Relaxed surfaces of Sc15Hf6B36Cd2Hg4 (C2/m)

Miller indices refer to the conventional cell with roughly a = 5.5 Å, b = 9.4 Å, c = 28.4 Å, beta = 90.0°. A slab's termination, or an adsorbate's site, needn't be the most stable one. Unless it was free, the lattice is the bulk crystal's, which may come from another functional.

A (001) slab (36 B, 2 Cd, 6 Hf, 4 Hg and 15 Sc atoms), relaxed in RPBE:
63
Lattice="5.4992 0 0 -2.7496 4.7644 0 0 0 41.4345" pbc="T T F"
Cd 3.666 0 7.422
Hg 0.916 1.588 7.567
Hg 3.666 3.176 7.567
Sc 5.496 0 10.186
Sc 2.751 1.585 10.186
Sc 0.002 3.179 10.186
B 1.832 0 11.88
B 3.666 0 11.883
B -0.916 1.589 11.88
B 0.916 1.588 11.884
B -1.833 3.176 11.884
B 1.833 3.176 11.88
Hf 0 0 13.641
Hf 2.75 1.588 13.641
Hf 0 3.176 13.641
B 1.833 0 15.398
B 3.666 0 15.397
B -0.917 1.588 15.398
B 0.916 1.588 15.397
B -1.833 3.176 15.397
B 1.833 3.176 15.398
Sc 0 0 17.173
Sc 2.75 1.588 17.173
Sc 0 3.176 17.173
B 1.833 0 18.945
B 3.666 0 18.945
B -0.917 1.588 18.945
B 0.916 1.588 18.945
B -1.833 3.176 18.945
B 1.833 3.176 18.945
Sc 0 0 20.717
Sc 2.75 1.588 20.717
Sc 0 3.176 20.717
B 1.833 0 22.489
B 3.666 0 22.489
B -0.916 1.588 22.489
B 0.917 1.588 22.489
B -1.833 3.176 22.489
B 1.833 3.176 22.489
Sc 0 0 24.262
Sc 2.75 1.588 24.262
Sc 0 3.176 24.262
B 1.833 0 26.037
B 3.666 0 26.036
B -0.916 1.588 26.038
B 0.917 1.588 26.036
B -1.833 3.176 26.036
B 1.833 3.176 26.038
Hf 0 0 27.793
Hf 2.75 1.588 27.793
Hf 0 3.176 27.793
B 1.833 0 29.551
B 3.667 0 29.555
B -0.916 1.588 29.551
B 0.916 1.589 29.555
B -1.833 3.176 29.555
B 1.833 3.176 29.551
Sc 0.004 0 31.249
Sc 2.748 1.585 31.248
Sc -0.002 3.179 31.248
Hg -0.916 1.588 33.867
Hg 1.834 3.176 33.867
Cd 1.833 0 34.012

A (001) slab with O added as an adsorbate (36 B, 2 Cd, 6 Hf, 4 Hg, 1 O and 15 Sc atoms), relaxed in RPBE with the first 57 atoms held:
64
Lattice="5.4992 0 0 -2.7496 4.7644 0 0 0 41.4345" pbc="T T F"
Cd 3.666 0 6.172
Hg 0.916 1.588 6.317
Hg 3.666 3.176 6.317
Sc 5.496 0 8.936
Sc 2.751 1.585 8.936
Sc 0.002 3.179 8.936
B 1.832 0 10.63
B 3.666 0 10.633
B -0.916 1.589 10.63
B 0.916 1.588 10.634
B -1.833 3.176 10.634
B 1.833 3.176 10.63
Hf 0 0 12.391
Hf 2.75 1.588 12.391
Hf 0 3.176 12.391
B 1.833 0 14.148
B 3.666 0 14.147
B -0.917 1.588 14.148
B 0.916 1.588 14.147
B -1.833 3.176 14.147
B 1.833 3.176 14.148
Sc 0 0 15.923
Sc 2.75 1.588 15.923
Sc 0 3.176 15.923
B 1.833 0 17.695
B 3.666 0 17.695
B -0.917 1.588 17.695
B 0.916 1.588 17.695
B -1.833 3.176 17.695
B 1.833 3.176 17.695
Sc 0 0 19.467
Sc 2.75 1.588 19.467
Sc 0 3.176 19.467
B 1.833 0 21.239
B 3.666 0 21.239
B -0.916 1.588 21.239
B 0.917 1.588 21.239
B -1.833 3.176 21.239
B 1.833 3.176 21.239
Sc 0 0 23.012
Sc 2.75 1.588 23.012
Sc 0 3.176 23.012
B 1.833 0 24.787
B 3.666 0 24.786
B -0.916 1.588 24.788
B 0.917 1.588 24.786
B -1.833 3.176 24.786
B 1.833 3.176 24.788
Hf 0 0 26.543
Hf 2.75 1.588 26.543
Hf 0 3.176 26.543
B 1.833 0 28.301
B 3.667 0 28.305
B -0.916 1.588 28.301
B 0.916 1.589 28.305
B -1.833 3.176 28.305
B 1.833 3.176 28.301
Sc 0.02 0 29.984
Sc 2.738 1.604 29.989
Sc -0.012 3.161 29.989
Hg 4.587 1.577 32.43
Hg 1.838 3.187 32.43
Cd 1.852 0 32.661
O 3.674 0 33.832

A (001) slab with O added as an adsorbate (36 B, 2 Cd, 6 Hf, 4 Hg, 1 O and 15 Sc atoms), relaxed in RPBE with the first 57 atoms held:
64
Lattice="5.4992 0 0 -2.7496 4.7644 0 0 0 41.4345" pbc="T T F"
Cd 3.666 0 6.172
Hg 0.916 1.588 6.317
Hg 3.666 3.176 6.317
Sc 5.496 0 8.936
Sc 2.751 1.585 8.936
Sc 0.002 3.179 8.936
B 1.832 0 10.63
B 3.666 0 10.633
B -0.916 1.589 10.63
B 0.916 1.588 10.634
B -1.833 3.176 10.634
B 1.833 3.176 10.63
Hf 0 0 12.391
Hf 2.75 1.588 12.391
Hf 0 3.176 12.391
B 1.833 0 14.148
B 3.666 0 14.147
B -0.917 1.588 14.148
B 0.916 1.588 14.147
B -1.833 3.176 14.147
B 1.833 3.176 14.148
Sc 0 0 15.923
Sc 2.75 1.588 15.923
Sc 0 3.176 15.923
B 1.833 0 17.695
B 3.666 0 17.695
B -0.917 1.588 17.695
B 0.916 1.588 17.695
B -1.833 3.176 17.695
B 1.833 3.176 17.695
Sc 0 0 19.467
Sc 2.75 1.588 19.467
Sc 0 3.176 19.467
B 1.833 0 21.239
B 3.666 0 21.239
B -0.916 1.588 21.239
B 0.917 1.588 21.239
B -1.833 3.176 21.239
B 1.833 3.176 21.239
Sc 0 0 23.012
Sc 2.75 1.588 23.012
Sc 0 3.176 23.012
B 1.833 0 24.787
B 3.666 0 24.786
B -0.916 1.588 24.788
B 0.917 1.588 24.786
B -1.833 3.176 24.786
B 1.833 3.176 24.788
Hf 0 0 26.543
Hf 2.75 1.588 26.543
Hf 0 3.176 26.543
B 1.833 0 28.301
B 3.667 0 28.305
B -0.916 1.588 28.301
B 0.916 1.589 28.305
B -1.833 3.176 28.305
B 1.833 3.176 28.301
Sc 0.001 0.001 29.993
Sc 2.748 1.585 29.969
Sc -0.001 3.177 29.993
Hg -0.911 1.598 32.444
Hg 1.837 3.188 32.444
Cd -0.924 4.754 32.669
O 2.74 1.576 33.831
